Relaxed structures: I4/mcm Cr5B3(001) on I-42d ZnGeP2(100)

2 cells of Cr5B3(001) on 1 of ZnGeP2(100), with [100] along [010]; the film is strained by +0.5% and −1.2% in the plane and +0.4% along its normal. The learned potential PET-MAD placed the film on the substrate, for up to three pairs of terminations. DFT then relaxed up to 6 Å on each side of the interface, with the rest of the substrate held and the rest of the film rigid, and the same atoms of each slab alone.

The interface (36 B, 60 Cr, 18 Ge, 36 P and 18 Zn atoms), relaxed in r2SCAN+rVV10:
168
Lattice="5.4322 0 0 0 10.6814 0 0 0 51.84" pbc="T T F"
P 0.943 2.16 6.589
P 4.784 3.75 6.681
Ge 2.767 2.897 8.003
Zn 0.286 0.52 8.117
Ge 0.439 5.463 8.05
Zn 2.168 7.295 8.312
P 1.314 9.345 9.23
P 3.925 1.32 9.309
P 4.154 6.573 9.289
P 1.47 4.04 9.56
Ge 5.351 8.049 10.632
Zn 5.408 2.621 10.678
Ge 2.682 10.638 10.681
Zn 2.788 5.4 10.829
P 4.054 9.352 12.032
P 1.363 1.303 12.059
P 4.106 3.991 12.105
P 1.297 6.748 12.053
Zn 0 0 13.418
Ge 2.716 2.67 13.418
Ge 0 5.341 13.418
Zn 2.716 8.011 13.418
P 4.051 1.335 14.776
P 1.358 4.005 14.753
P 4.097 6.676 14.776
P 1.358 9.346 14.799
Ge 2.716 0 16.134
Zn 0 2.67 16.134
Zn 2.716 5.341 16.134
Ge 0 8.011 16.134
P 1.381 1.335 17.492
P 4.074 4.005 17.515
P 1.335 6.676 17.492
P 4.074 9.346 17.469
Zn 0 0 18.85
Ge 2.716 2.67 18.85
Ge 0 5.341 18.85
Zn 2.716 8.011 18.85
P 4.051 1.335 20.208
P 1.358 4.005 20.186
P 4.097 6.676 20.208
P 1.358 9.346 20.231
Ge 2.716 0 21.566
Zn 0 2.67 21.566
Zn 2.716 5.341 21.566
Ge 0 8.011 21.566
P 1.381 1.335 22.924
P 4.074 4.005 22.947
P 1.335 6.676 22.924
P 4.074 9.346 22.902
Zn 0 0 24.282
Ge 2.716 2.67 24.282
Ge 0 5.341 24.282
Zn 2.716 8.011 24.282
P 4.1 1.368 25.633
P 1.367 4.033 25.615
P 1.393 9.344 25.638
P 4.083 6.665 25.675
Ge 2.768 0.001 26.95
Zn 0 2.749 27.008
Ge 0.061 7.994 26.976
Zn 2.642 5.351 27.088
P 1.437 1.353 28.234
P 4.115 9.289 28.314
P 4.064 4.055 28.432
P 1.192 6.659 28.525
Zn 0.189 10.558 29.605
Ge 2.73 2.667 29.744
Zn 2.951 7.732 29.709
Ge 4.827 5.773 29.871
P 0.046 2.265 30.793
P 2.64 10.274 30.763
Cr 3.652 1.34 31.846
Cr 1.8 3.222 31.895
Cr 4.497 4.021 31.901
Cr 0.993 5.936 31.917
Cr 3.705 6.66 31.922
Cr 4.474 9.341 31.934
Cr 0.939 0.523 31.968
Cr 1.769 8.544 31.968
B 4.793 0.226 33.299
B 2.099 1.661 33.286
Cr 0.009 2.295 33.302
B 3.361 2.899 33.286
B 0.658 4.341 33.263
Cr 2.738 4.958 33.293
B 4.83 5.562 33.299
B 2.118 6.993 33.315
Cr 0.02 7.589 33.293
B 3.374 8.22 33.301
B 0.627 9.645 33.319
Cr 2.737 10.263 33.311
Cr 0.932 0.513 34.763
Cr 3.652 1.368 34.754
Cr 1.805 3.195 34.754
Cr 4.523 4.038 34.757
Cr 0.946 5.852 34.763
Cr 3.666 6.698 34.773
Cr 1.804 8.519 34.775
Cr 4.516 9.368 34.774
B 0.015 2.277 35.764
B 2.734 4.944 35.782
B 0.019 7.609 35.782
B 2.731 10.288 35.77
Cr 4.517 0.518 36.806
Cr 1.8 1.359 36.805
Cr 3.664 3.188 36.806
Cr 0.949 4.03 36.805
Cr 4.517 5.859 36.806
Cr 1.8 6.7 36.805
Cr 3.664 8.529 36.806
Cr 0.949 9.371 36.805
B 0.657 0.234 38.249
Cr 0.017 2.275 38.25
B 2.092 2.905 38.25
B 4.809 4.314 38.25
B 0.657 5.574 38.249
Cr 0.017 7.615 38.25
B 2.092 8.246 38.25
B 4.809 9.654 38.25
B 3.373 1.644 38.25
Cr 2.733 4.945 38.25
B 3.373 6.985 38.25
Cr 2.733 10.286 38.25
Cr 4.518 0.517 39.694
Cr 1.8 1.36 39.694
Cr 3.664 3.188 39.694
Cr 0.949 4.031 39.695
Cr 4.518 5.858 39.694
Cr 1.8 6.701 39.694
Cr 3.664 8.529 39.694
Cr 0.949 9.371 39.695
B 0.016 2.275 40.717
B 2.734 4.945 40.718
B 0.016 7.616 40.717
B 2.734 10.285 40.718
Cr 0.948 0.517 41.737
Cr 3.665 1.363 41.738
Cr 1.801 3.188 41.737
Cr 4.517 4.033 41.738
Cr 0.948 5.857 41.737
Cr 3.665 6.704 41.738
Cr 1.801 8.529 41.737
Cr 4.517 9.374 41.738
Cr 0.016 2.275 43.096
Cr 2.732 4.946 43.096
Cr 0.016 7.616 43.096
Cr 2.732 10.286 43.096
B 4.82 0.223 43.235
B 2.104 1.656 43.234
B 3.361 2.893 43.234
B 0.644 4.326 43.235
B 4.82 5.564 43.235
B 2.104 6.997 43.234
B 3.361 8.234 43.234
B 0.644 9.666 43.235
Cr 0.993 0.563 44.652
Cr 3.71 1.318 44.654
Cr 1.756 3.234 44.654
Cr 4.47 3.988 44.654
Cr 0.993 5.904 44.652
Cr 3.71 6.659 44.654
Cr 1.756 8.574 44.654
Cr 4.47 9.328 44.654
B 0.018 2.275 45.258
B 2.733 4.947 45.259
B 0.018 7.616 45.258
B 2.733 10.287 45.259

The slab of I-42d ZnGeP2(100) alone (18 Ge, 36 P and 18 Zn atoms), relaxed in r2SCAN+rVV10:
72
Lattice="5.4322 0 0 0 10.6814 0 0 0 38.4" pbc="T T F"
P 0.943 2.16 6.94
P 4.784 3.75 7.032
Ge 2.767 2.897 8.353
Ge 0.439 5.463 8.401
Zn 0.286 0.52 8.468
Zn 2.168 7.295 8.662
P 4.154 6.573 9.64
P 1.314 9.345 9.581
P 3.925 1.32 9.659
P 1.47 4.04 9.91
Zn 5.408 2.621 11.029
Ge 5.351 8.049 10.983
Ge 2.682 10.638 11.031
Zn 2.788 5.4 11.18
P 1.363 1.303 12.41
P 1.297 6.748 12.403
P 4.054 9.352 12.382
P 4.106 3.991 12.455
Zn 0 0 13.769
Ge 2.716 2.67 13.769
Ge 0 5.341 13.769
Zn 2.716 8.011 13.769
P 4.051 1.335 15.127
P 1.358 4.005 15.104
P 4.097 6.676 15.127
P 1.358 9.346 15.149
Ge 2.716 0 16.485
Zn 0 2.67 16.485
Zn 2.716 5.341 16.485
Ge 0 8.011 16.485
P 1.381 1.335 17.843
P 1.335 6.676 17.843
P 4.074 9.346 17.82
P 4.074 4.005 17.866
Zn 0 0 19.201
Ge 2.716 2.67 19.201
Ge 0 5.341 19.201
Zn 2.716 8.011 19.201
P 1.358 4.005 20.536
P 4.051 1.335 20.559
P 4.097 6.676 20.559
P 1.358 9.346 20.582
Ge 2.716 0 21.917
Zn 0 2.67 21.917
Zn 2.716 5.341 21.917
Ge 0 8.011 21.917
P 1.381 1.335 23.275
P 4.074 4.005 23.298
P 1.335 6.676 23.275
P 4.074 9.346 23.252
Zn 0 0 24.633
Ge 2.716 2.67 24.633
Ge 0 5.341 24.633
Zn 2.716 8.011 24.633
P 1.324 3.987 25.949
P 4.066 1.303 26.002
P 4.138 6.746 26.006
P 1.38 9.351 26.019
Zn 2.634 5.408 27.224
Zn 0.01 2.638 27.376
Ge 0.088 8.052 27.418
Ge 2.742 10.631 27.378
P 3.958 4.048 28.505
P 1.49 1.329 28.73
P 1.281 6.578 28.77
P 4.111 9.34 28.828
Zn 3.271 7.293 29.741
Zn 5.12 0.526 29.898
Ge 2.664 2.876 30.037
Ge 5.011 5.463 29.998
P 4.49 2.15 31.45
P 0.659 3.733 31.362

The strained slab of I4/mcm Cr5B3(001) alone (36 B and 60 Cr atoms), relaxed in r2SCAN+rVV10:
96
Lattice="5.4322 0 0 0 10.6814 0 0 0 26.88" pbc="T T F"
Cr 0.984 0.563 6.802
Cr 3.7 1.335 6.802
Cr 1.816 3.233 6.802
Cr 4.532 4.005 6.802
Cr 0.984 5.904 6.802
Cr 3.7 6.676 6.802
Cr 1.816 8.574 6.802
Cr 4.532 9.346 6.802
B 4.84 0.232 8.138
B 2.124 1.666 8.138
Cr 0.042 2.284 8.073
B 3.392 2.902 8.138
B 0.676 4.337 8.138
Cr 2.758 4.955 8.074
B 4.84 5.572 8.138
B 2.124 7.007 8.138
Cr 0.042 7.625 8.073
B 3.392 8.243 8.138
B 0.676 9.678 8.138
Cr 2.758 10.295 8.073
Cr 0.973 0.53 9.605
Cr 3.689 1.368 9.605
Cr 1.826 3.2 9.605
Cr 4.543 4.039 9.605
Cr 0.973 5.871 9.605
Cr 3.689 6.709 9.605
Cr 1.826 8.541 9.605
Cr 4.543 9.379 9.605
B 0.042 2.284 10.611
B 2.758 4.955 10.61
B 0.042 7.625 10.612
B 2.758 10.295 10.611
Cr 4.542 0.528 11.643
Cr 1.825 1.369 11.642
Cr 3.689 3.199 11.642
Cr 0.975 4.04 11.642
Cr 4.542 5.869 11.643
Cr 1.825 6.71 11.642
Cr 3.689 8.539 11.642
Cr 0.975 9.381 11.642
B 0.682 0.244 13.086
B 3.398 1.654 13.087
Cr 0.042 2.284 13.086
B 2.117 2.915 13.086
B 4.834 4.324 13.086
Cr 2.758 4.955 13.087
B 0.682 5.584 13.086
B 3.398 6.995 13.087
Cr 0.042 7.625 13.086
B 2.117 8.256 13.086
B 4.834 9.664 13.086
Cr 2.758 10.296 13.087
Cr 4.543 0.527 14.531
Cr 1.825 1.37 14.531
Cr 3.689 3.198 14.53
Cr 0.974 4.041 14.532
Cr 4.543 5.868 14.531
Cr 1.825 6.711 14.531
Cr 3.689 8.539 14.53
Cr 0.974 9.381 14.532
B 0.041 2.285 15.554
B 2.759 4.955 15.554
B 0.041 7.626 15.554
B 2.759 10.295 15.554
Cr 0.973 0.527 16.574
Cr 3.69 1.373 16.575
Cr 1.826 3.198 16.574
Cr 4.542 4.043 16.575
Cr 0.973 5.867 16.574
Cr 3.69 6.714 16.575
Cr 1.826 8.539 16.574
Cr 4.542 9.384 16.575
Cr 0.042 2.285 17.932
Cr 2.757 4.955 17.932
Cr 0.042 7.626 17.932
Cr 2.757 10.296 17.932
B 4.845 0.233 18.071
B 2.129 1.666 18.071
B 3.386 2.903 18.071
B 0.67 4.336 18.072
B 4.845 5.574 18.071
B 2.129 7.007 18.071
B 3.386 8.244 18.071
B 0.67 9.677 18.072
Cr 1.019 0.573 19.489
Cr 3.735 1.328 19.49
Cr 1.781 3.244 19.491
Cr 4.495 3.998 19.49
Cr 1.019 5.914 19.489
Cr 3.735 6.669 19.49
Cr 1.781 8.584 19.491
Cr 4.495 9.338 19.49
B 0.043 2.285 20.094
B 2.758 4.957 20.095
B 0.043 7.626 20.094
B 2.758 10.297 20.095

The interface (36 B, 60 Cr, 18 Ge, 36 P and 18 Zn atoms), relaxed in r2SCAN+rVV10:
168
Lattice="5.4322 0 0 0 10.6814 0 0 0 51.84" pbc="T T F"
Ge 4.985 7.4 6.531
Zn 5.431 2.688 7.902
P 1.627 1.213 8.083
P 3.853 4.242 8.253
P 4.692 8.706 8.386
P 0.865 7.118 8.464
Zn 0.168 0.053 9.56
Ge 2.648 2.666 9.585
Ge 5.326 5.349 9.725
Zn 2.79 7.998 9.664
P 4.062 1.312 10.925
P 1.331 4.012 10.991
P 1.41 9.368 11.04
P 4.026 6.644 11.13
Zn 5.408 2.644 12.34
Ge 2.75 0.024 12.366
Zn 2.656 5.292 12.417
Ge 0.008 8.023 12.368
P 1.381 1.335 13.734
P 1.335 6.676 13.734
P 4.074 9.346 13.711
P 4.074 4.005 13.757
Zn 0 0 15.092
Ge 2.716 2.67 15.092
Ge 0 5.341 15.092
Zn 2.716 8.011 15.092
P 1.358 4.005 16.427
P 4.051 1.335 16.45
P 4.097 6.676 16.45
P 1.358 9.346 16.473
Ge 2.716 0 17.808
Zn 0 2.67 17.808
Zn 2.716 5.341 17.808
Ge 0 8.011 17.808
P 4.074 9.346 19.143
P 1.381 1.335 19.166
P 4.074 4.005 19.189
P 1.335 6.676 19.166
Zn 0 0 20.524
Ge 2.716 2.67 20.524
Ge 0 5.341 20.524
Zn 2.716 8.011 20.524
P 4.051 1.335 21.882
P 1.358 4.005 21.86
P 4.097 6.676 21.882
P 1.358 9.346 21.905
Ge 2.716 0 23.24
Zn 0 2.67 23.24
Zn 2.716 5.341 23.24
Ge 0 8.011 23.24
P 1.381 1.335 24.599
P 4.074 4.005 24.621
P 1.335 6.676 24.599
P 4.074 9.346 24.576
Zn 5.378 0.045 25.889
Ge 2.726 2.666 25.966
Ge 5.426 5.361 25.965
Zn 2.74 7.971 25.976
P 1.274 9.366 27.189
P 4.042 1.3 27.321
P 1.377 4.032 27.304
P 4.123 6.663 27.403
Zn 0.05 2.695 28.621
Ge 2.545 10.662 28.586
Ge 0.028 8.144 28.713
Zn 2.817 5.194 28.763
P 1.507 1.437 30.118
P 1.557 6.836 30.081
P 3.729 9.199 30.067
P 3.915 3.503 30.219
Zn 4.601 1.022 30.476
Ge 4.603 6.436 30.681
Cr 2.841 7.668 31.796
Cr 2.835 2.24 31.877
Cr 0.146 2.989 31.959
Cr 3.624 4.829 32.021
Cr 1.018 5.65 32.015
Cr 0.157 8.333 32.015
Cr 1.008 0.304 32.065
Cr 3.704 10.152 32.09
Cr 4.672 1.263 33.349
B 5.263 4.545 33.348
B 2.589 0.667 33.368
B 1.305 1.886 33.377
B 4.013 3.289 33.379
Cr 1.926 3.925 33.421
B 2.572 6.017 33.36
Cr 4.658 6.617 33.351
B 1.311 7.236 33.355
B 4.015 8.629 33.41
Cr 1.935 9.29 33.443
B 5.284 9.883 33.411
Cr 2.868 2.175 34.834
Cr 0.138 3.017 34.841
Cr 3.715 4.841 34.836
Cr 1.001 5.698 34.83
Cr 2.864 7.508 34.836
Cr 1.006 0.359 34.863
Cr 0.146 8.347 34.862
Cr 3.719 10.186 34.865
B 4.649 1.268 35.861
B 1.931 3.936 35.858
B 4.647 6.597 35.858
B 1.935 9.273 35.867
Cr 2.867 0.35 36.887
Cr 1.002 2.179 36.888
Cr 3.718 3.02 36.887
Cr 0.15 4.849 36.888
Cr 2.867 5.691 36.887
Cr 1.002 7.52 36.888
Cr 3.718 8.361 36.887
Cr 0.15 10.19 36.888
B 1.294 0.634 38.331
Cr 4.651 1.265 38.332
B 2.575 1.894 38.331
B 5.291 3.305 38.332
Cr 1.934 3.935 38.332
B 4.01 4.566 38.332
B 1.294 5.974 38.331
Cr 4.651 6.606 38.332
B 2.575 7.235 38.331
B 5.291 8.646 38.332
Cr 1.934 9.276 38.332
B 4.01 9.907 38.332
Cr 2.867 0.351 39.777
Cr 1.003 2.178 39.776
Cr 3.717 3.021 39.776
Cr 0.15 4.849 39.775
Cr 2.867 5.691 39.777
Cr 1.003 7.519 39.776
Cr 3.717 8.362 39.776
Cr 0.15 10.19 39.775
B 4.651 1.265 40.8
B 1.934 3.936 40.799
B 4.651 6.605 40.8
B 1.934 9.277 40.799
Cr 1.002 0.353 41.82
Cr 2.866 2.178 41.819
Cr 0.151 3.024 41.82
Cr 3.719 4.849 41.819
Cr 1.002 5.694 41.82
Cr 2.866 7.518 41.819
Cr 0.151 8.364 41.82
Cr 3.719 10.19 41.819
Cr 4.649 1.266 43.178
Cr 1.934 3.936 43.178
Cr 4.649 6.606 43.178
Cr 1.934 9.277 43.178
B 2.562 0.646 43.317
B 1.305 1.884 43.317
B 4.021 3.317 43.316
B 5.279 4.554 43.316
B 2.562 5.987 43.317
B 1.305 7.224 43.317
B 4.021 8.658 43.316
B 5.279 9.895 43.316
Cr 0.955 0.308 44.736
Cr 2.911 2.224 44.734
Cr 0.195 2.979 44.736
Cr 3.674 4.894 44.736
Cr 0.955 5.649 44.736
Cr 2.911 7.565 44.734
Cr 0.195 8.32 44.736
Cr 3.674 10.235 44.736
B 4.651 1.267 45.34
B 1.935 3.936 45.34
B 4.651 6.607 45.34
B 1.935 9.277 45.34

The slab of I-42d ZnGeP2(100) alone (18 Ge, 36 P and 18 Zn atoms), relaxed in r2SCAN+rVV10:
72
Lattice="5.4322 0 0 0 10.6814 0 0 0 38.4" pbc="T T F"
Ge 4.985 7.4 6.57
Zn 5.431 2.688 7.942
P 1.627 1.213 8.122
P 3.853 4.242 8.292
P 4.692 8.706 8.426
P 0.865 7.118 8.503
Zn 0.168 0.053 9.6
Ge 2.648 2.666 9.625
Zn 2.79 7.998 9.704
Ge 5.326 5.349 9.765
P 4.062 1.312 10.965
P 1.331 4.012 11.03
P 1.41 9.368 11.079
P 4.026 6.644 11.17
Ge 2.75 0.024 12.405
Zn 5.408 2.644 12.379
Ge 0.008 8.023 12.408
Zn 2.656 5.292 12.456
P 1.381 1.335 13.774
P 4.074 4.005 13.796
P 1.335 6.676 13.774
P 4.074 9.346 13.751
Zn 0 0 15.132
Ge 2.716 2.67 15.132
Ge 0 5.341 15.132
Zn 2.716 8.011 15.132
P 4.051 1.335 16.49
P 1.358 4.005 16.467
P 4.097 6.676 16.49
P 1.358 9.346 16.512
Ge 2.716 0 17.848
Zn 0 2.67 17.848
Zn 2.716 5.341 17.848
Ge 0 8.011 17.848
P 1.381 1.335 19.206
P 4.074 4.005 19.229
P 1.335 6.676 19.206
P 4.074 9.346 19.183
Zn 0 0 20.564
Ge 2.716 2.67 20.564
Ge 0 5.341 20.564
Zn 2.716 8.011 20.564
P 4.051 1.335 21.922
P 1.358 4.005 21.899
P 4.097 6.676 21.922
P 1.358 9.346 21.945
Ge 2.716 0 23.28
Zn 0 2.67 23.28
Zn 2.716 5.341 23.28
Ge 0 8.011 23.28
P 1.381 1.335 24.638
P 1.335 6.676 24.638
P 4.074 9.346 24.615
P 4.074 4.005 24.661
Zn 5.403 0.03 26.023
Ge 2.748 2.646 26.002
Ge 0.007 5.33 26.002
Zn 2.651 8.066 25.951
P 1.41 3.98 27.342
P 4.032 6.716 27.25
P 4.055 1.354 27.446
P 1.324 9.349 27.378
Ge 5.328 8.014 28.645
Zn 2.796 5.352 28.69
Ge 2.64 0.004 28.783
Zn 0.176 2.587 28.794
P 0.863 6.228 29.897
P 4.723 4.661 29.978
P 3.862 9.126 30.11
P 1.641 1.466 30.295
Zn 0.012 10.669 30.507
Ge 4.89 6.031 31.799

The interface (36 B, 60 Cr, 18 Ge, 36 P and 18 Zn atoms), relaxed in r2SCAN+rVV10:
168
Lattice="5.4322 0 0 0 10.6814 0 0 0 53.76" pbc="T T F"
P 0.943 2.16 7.458
P 4.784 3.75 7.551
Ge 2.767 2.897 8.872
Ge 0.439 5.463 8.919
Zn 0.286 0.52 8.986
Zn 2.168 7.295 9.181
P 1.314 9.345 10.099
P 3.925 1.32 10.178
P 4.154 6.573 10.159
P 1.47 4.04 10.429
Zn 5.408 2.621 11.547
Ge 5.351 8.049 11.501
Ge 2.682 10.638 11.55
Zn 2.788 5.4 11.698
P 1.363 1.303 12.928
P 1.297 6.748 12.922
P 4.054 9.352 12.901
P 4.106 3.991 12.974
Zn 0 0 14.287
Ge 2.716 2.67 14.287
Ge 0 5.341 14.287
Zn 2.716 8.011 14.287
P 4.051 1.335 15.645
P 1.358 4.005 15.622
P 4.097 6.676 15.645
P 1.358 9.346 15.668
Ge 2.716 0 17.003
Zn 0 2.67 17.003
Zn 2.716 5.341 17.003
Ge 0 8.011 17.003
P 4.074 9.346 18.339
P 1.381 1.335 18.361
P 4.074 4.005 18.384
P 1.335 6.676 18.361
Zn 0 0 19.72
Ge 2.716 2.67 19.72
Ge 0 5.341 19.72
Zn 2.716 8.011 19.72
P 4.051 1.335 21.078
P 1.358 4.005 21.055
P 4.097 6.676 21.078
P 1.358 9.346 21.1
Ge 2.716 0 22.436
Zn 0 2.67 22.436
Zn 2.716 5.341 22.436
Ge 0 8.011 22.436
P 1.381 1.335 23.794
P 4.074 4.005 23.816
P 1.335 6.676 23.794
P 4.074 9.346 23.771
Zn 0 0 25.152
Ge 2.716 2.67 25.152
Ge 0 5.341 25.152
Zn 2.716 8.011 25.152
P 4.07 1.351 26.482
P 1.392 4.017 26.533
P 4.056 6.657 26.507
P 1.372 9.358 26.482
Ge 2.746 0.005 27.807
Ge 0.02 7.989 27.786
Zn 0.021 2.632 27.858
Zn 2.662 5.434 28.017
P 4.075 9.309 29.13
P 1.343 1.195 29.203
P 4.149 3.956 29.292
P 1.051 6.662 29.316
Zn 2.48 8.131 30.4
Ge 2.694 2.577 30.485
Zn 0.283 10.185 30.567
P 5.201 4.361 31.229
Ge 4.572 6.802 31.385
P 4.416 1.303 31.753
B 1.7 3.913 32.037
B 1.76 9.315 32.115
Cr 3.545 4.904 32.905
Cr 0.811 5.627 32.927
Cr 3.499 10.228 32.944
Cr 0.78 0.312 32.979
Cr 2.688 2.259 32.962
Cr 5.407 2.977 32.965
Cr 2.738 7.602 32.96
Cr 0.045 8.388 32.95
B 2.393 0.665 34.324
B 3.839 3.339 34.322
B 5.108 4.579 34.347
B 2.401 6.004 34.304
Cr 4.483 6.618 34.348
B 1.131 7.237 34.296
B 3.861 8.663 34.323
B 5.104 9.918 34.343
Cr 4.466 1.274 34.445
B 1.128 1.897 34.351
Cr 1.761 3.957 34.372
Cr 1.77 9.292 34.376
Cr 0.841 0.373 35.817
Cr 2.686 2.187 35.813
Cr 5.4 3.053 35.805
Cr 3.55 4.868 35.794
Cr 0.839 5.727 35.798
Cr 2.688 7.52 35.799
Cr 5.402 8.382 35.798
Cr 3.554 10.187 35.803
B 4.477 1.28 36.821
B 1.762 3.958 36.817
B 4.479 6.621 36.821
B 1.761 9.287 36.823
Cr 2.694 0.366 37.846
Cr 0.829 2.195 37.847
Cr 3.545 3.036 37.847
Cr 5.409 4.865 37.847
Cr 2.694 5.707 37.846
Cr 0.829 7.535 37.847
Cr 3.545 8.376 37.847
Cr 5.409 10.205 37.847
B 1.121 0.649 39.291
Cr 4.477 1.28 39.291
B 2.401 1.91 39.291
B 5.118 3.32 39.292
Cr 1.761 3.951 39.291
B 3.837 4.581 39.291
B 1.121 5.99 39.291
Cr 4.477 6.621 39.291
B 2.401 7.25 39.291
B 5.118 8.661 39.292
Cr 1.761 9.291 39.291
B 3.837 9.922 39.291
Cr 2.694 0.366 40.736
Cr 0.83 2.193 40.736
Cr 3.544 3.037 40.735
Cr 5.409 4.864 40.735
Cr 2.694 5.707 40.736
Cr 0.83 7.534 40.736
Cr 3.544 8.377 40.735
Cr 5.409 10.205 40.735
B 4.479 1.28 41.74
B 4.479 6.621 41.74
B 1.761 3.95 41.757
B 1.761 9.291 41.757
Cr 0.82 0.37 42.767
Cr 2.703 2.192 42.768
Cr 5.404 3.033 42.771
Cr 3.552 4.87 42.77
Cr 0.82 5.711 42.767
Cr 2.703 7.532 42.768
Cr 5.404 8.373 42.771
Cr 3.552 10.211 42.77
B 2.395 0.66 44.235
B 1.128 1.899 44.233
B 3.848 3.33 44.25
Cr 1.762 3.952 44.164
B 5.107 4.573 44.248
B 2.395 6.001 44.235
B 1.128 7.24 44.233
B 3.848 8.67 44.25
Cr 1.762 9.293 44.164
B 5.107 9.913 44.248
Cr 4.478 1.281 44.294
Cr 4.478 6.622 44.294
Cr 0.844 0.322 45.614
Cr 2.675 2.239 45.611
Cr 0.029 3.034 45.616
Cr 3.498 4.867 45.617
Cr 0.844 5.662 45.614
Cr 2.675 7.58 45.611
Cr 0.029 8.375 45.616
Cr 3.498 10.208 45.617
B 1.762 3.952 46.326
B 1.762 9.292 46.326

The strained slab of I4/mcm Cr5B3(001) alone (36 B and 60 Cr atoms), relaxed in r2SCAN+rVV10:
96
Lattice="5.4322 0 0 0 10.6814 0 0 0 28" pbc="T T F"
B 1.761 3.955 6.929
B 1.761 9.296 6.929
Cr 0.829 0.313 7.683
Cr 2.692 2.256 7.683
Cr 0.038 3.02 7.68
Cr 3.483 4.89 7.68
Cr 0.829 5.654 7.683
Cr 2.692 7.597 7.683
Cr 0.038 8.361 7.68
Cr 3.483 10.231 7.68
B 2.393 0.668 9.036
Cr 4.477 1.285 9.043
B 1.128 1.901 9.036
B 3.848 3.336 9.021
B 5.105 4.574 9.021
B 2.393 6.009 9.036
Cr 4.477 6.625 9.043
B 1.128 7.242 9.036
B 3.848 8.677 9.021
B 5.105 9.915 9.021
Cr 1.761 3.955 9.09
Cr 1.761 9.296 9.09
Cr 0.828 0.384 10.52
Cr 2.693 2.186 10.521
Cr 5.388 3.043 10.519
Cr 3.565 4.868 10.518
Cr 0.828 5.724 10.52
Cr 2.693 7.527 10.521
Cr 5.388 8.383 10.519
Cr 3.565 10.208 10.518
B 4.477 1.285 11.543
B 1.76 3.955 11.515
B 4.477 6.625 11.543
B 1.76 9.296 11.515
Cr 2.693 0.37 12.555
Cr 0.829 2.199 12.556
Cr 3.544 3.04 12.555
Cr 5.408 4.869 12.556
Cr 2.693 5.711 12.555
Cr 0.829 7.54 12.556
Cr 3.544 8.381 12.555
Cr 5.408 10.21 12.556
B 1.12 0.654 14
Cr 4.477 1.285 14
B 2.401 1.915 13.999
B 5.117 3.325 14
Cr 1.76 3.955 14
B 3.836 4.586 14
B 1.12 5.994 14
Cr 4.477 6.626 14
B 2.401 7.255 13.999
B 5.117 8.665 14
Cr 1.76 9.296 14
B 3.836 9.927 14
Cr 2.693 0.371 15.445
Cr 0.83 2.198 15.445
Cr 3.543 3.041 15.444
Cr 5.408 4.869 15.444
Cr 2.693 5.712 15.445
Cr 0.83 7.539 15.445
Cr 3.543 8.382 15.444
Cr 5.408 10.21 15.444
B 4.478 1.285 16.448
B 4.478 6.626 16.448
B 1.761 3.955 16.466
B 1.761 9.296 16.466
Cr 0.82 0.375 17.476
Cr 2.703 2.196 17.477
Cr 5.403 3.037 17.479
Cr 3.551 4.875 17.479
Cr 0.82 5.716 17.476
Cr 2.703 7.537 17.477
Cr 5.403 8.378 17.479
Cr 3.551 10.216 17.479
B 2.394 0.665 18.944
B 1.127 1.904 18.942
Cr 1.761 3.957 18.873
B 2.394 6.006 18.944
B 1.127 7.245 18.942
Cr 1.761 9.298 18.873
Cr 4.478 1.286 19.002
B 3.848 3.334 18.959
B 5.107 4.577 18.957
Cr 4.478 6.627 19.002
B 3.848 8.675 18.959
B 5.107 9.918 18.957
Cr 0.844 0.327 20.323
Cr 2.674 2.244 20.32
Cr 0.028 3.039 20.325
Cr 3.497 4.872 20.325
Cr 0.844 5.667 20.323
Cr 2.674 7.585 20.32
Cr 0.028 8.38 20.325
Cr 3.497 10.213 20.325
B 1.761 3.956 21.035
B 1.761 9.297 21.035
